Relaxed surfaces of CoTi2S4 (P-3m1)

Miller indices refer to the conventional cell with roughly a = 7.0 Å, c = 5.8 Å. A slab's termination, or an adsorbate's site, needn't be the most stable one. Unless it was free, the lattice is the bulk crystal's, which may come from another functional.

A (0001) slab (4 Co, 16 S and 8 Ti atoms, net moment 4.1 μB), relaxed in r2SCAN:
28
Lattice="6.993 0 0 -3.4965 6.0561 0 0 0 24.6334" pbc="T T F"
Co 3.497 2.019 7.704
S 1.681 0.971 7.929
S 5.312 0.971 7.929
S 3.497 4.115 7.929
S 0 4.037 7.983
Ti 0 0 9.331
Ti -1.733 3.037 9.355
Ti 1.733 3.037 9.355
Ti 0 6.038 9.355
S 0 1.993 10.768
S 3.497 2.019 10.813
S -1.77 5.06 10.768
S 1.77 5.06 10.768
Co 0 4.037 11.598
Co 3.497 2.019 13.035
S 0 4.037 13.82
S 1.726 0.997 13.866
S 5.267 0.997 13.866
S 3.497 4.063 13.866
Ti 0 0 15.302
Ti 3.497 0.018 15.279
Ti 1.764 3.019 15.279
Ti 5.229 3.019 15.279
S 0 1.941 16.704
S 3.497 2.019 16.65
S -1.815 5.085 16.704
S 1.815 5.085 16.704
Co 0 4.037 16.929

A (0001) slab with H added as an adsorbate (4 Co, 1 H, 16 S and 8 Ti atoms, net moment 3.3 μB), relaxed in r2SCAN with the first 14 atoms held:
29
Lattice="6.993 0 0 -3.4965 6.0561 0 0 0 24.6334" pbc="T T F"
Co 3.497 2.019 6.454
S 1.681 0.971 6.679
S 5.312 0.971 6.679
S 0 4.037 6.733
S 3.497 4.115 6.679
Ti 0 0 8.081
Ti -1.733 3.037 8.105
Ti 1.733 3.037 8.105
Ti 0 6.038 8.105
S 0 1.993 9.518
S -1.77 5.06 9.518
S 1.77 5.06 9.518
S 3.497 2.019 9.563
Co 0 4.037 10.348
Co 3.588 2.071 11.774
S 1.796 1.037 12.585
S 5.362 1.041 12.578
S 0.085 4.087 12.592
S 3.583 4.123 12.578
Ti 0.076 0.044 14.035
Ti 3.577 0.109 13.985
Ti -1.715 3.047 14.006
Ti 1.883 3.043 13.985
S 0.089 2.005 15.397
S 3.578 2.066 15.406
S -1.715 5.131 15.397
S 1.887 5.127 15.402
Co 0.084 4.086 15.651
H 0.055 4.069 17.098

A (0001) slab with OH added as an adsorbate (4 Co, 1 H, 1 O, 16 S and 8 Ti atoms, net moment 5.1 μB), relaxed in r2SCAN with the first 14 atoms held:
30
Lattice="6.993 0 0 -3.4965 6.0561 0 0 0 24.6334" pbc="T T F"
Co 3.497 2.019 6.454
S 1.681 0.971 6.679
S 5.312 0.971 6.679
S 0 4.037 6.733
S 3.497 4.115 6.679
Ti 0 0 8.081
Ti -1.733 3.037 8.105
Ti 1.733 3.037 8.105
Ti 0 6.038 8.105
S 0 1.993 9.518
S -1.77 5.06 9.518
S 1.77 5.06 9.518
S 3.497 2.019 9.563
Co 0 4.037 10.348
Co 3.503 1.964 11.838
S 1.717 0.926 12.495
S 5.295 0.917 12.503
S 3.497 4.034 12.516
S 0.011 3.969 12.556
Ti 1.813 2.934 13.911
Ti 5.178 2.922 13.88
Ti -3.444 6.04 13.937
Ti 0.008 6.054 13.904
S 0 1.956 15.327
S 3.506 1.956 15.338
S -1.749 4.983 15.318
S 1.788 5.003 15.306
Co 0.046 4.007 16.347
O 0.13 4.054 18.114
H -0.573 3.635 18.622

A (0001) slab (4 Co, 16 S and 8 Ti atoms, net moment 4.1 μB), relaxed in r2SCAN with the first 14 atoms held:
28
Lattice="6.993 0 0 -3.4965 6.0561 0 0 0 24.6334" pbc="T T F"
Co 3.497 2.019 6.454
S 1.681 0.971 6.679
S 5.312 0.971 6.679
S 0 4.037 6.733
S 3.497 4.115 6.679
Ti 0 0 8.081
Ti -1.733 3.037 8.105
Ti 1.733 3.037 8.105
Ti 0 6.038 8.105
S 0 1.993 9.518
S -1.77 5.06 9.518
S 1.77 5.06 9.518
S 3.497 2.019 9.563
Co 0 4.037 10.348
Co 3.463 1.88 11.779
S 1.687 0.874 12.613
S 5.245 0.874 12.616
S -0.029 3.919 12.575
S 3.466 3.949 12.628
Ti 1.743 2.903 14.02
Ti 5.193 2.9 14.014
Ti -0.028 5.969 14.049
Ti 3.469 5.979 14.048
S 3.467 1.9 15.407
S -0.031 1.807 15.471
S -1.846 4.962 15.458
S 1.782 4.962 15.455
Co -0.032 3.894 15.667
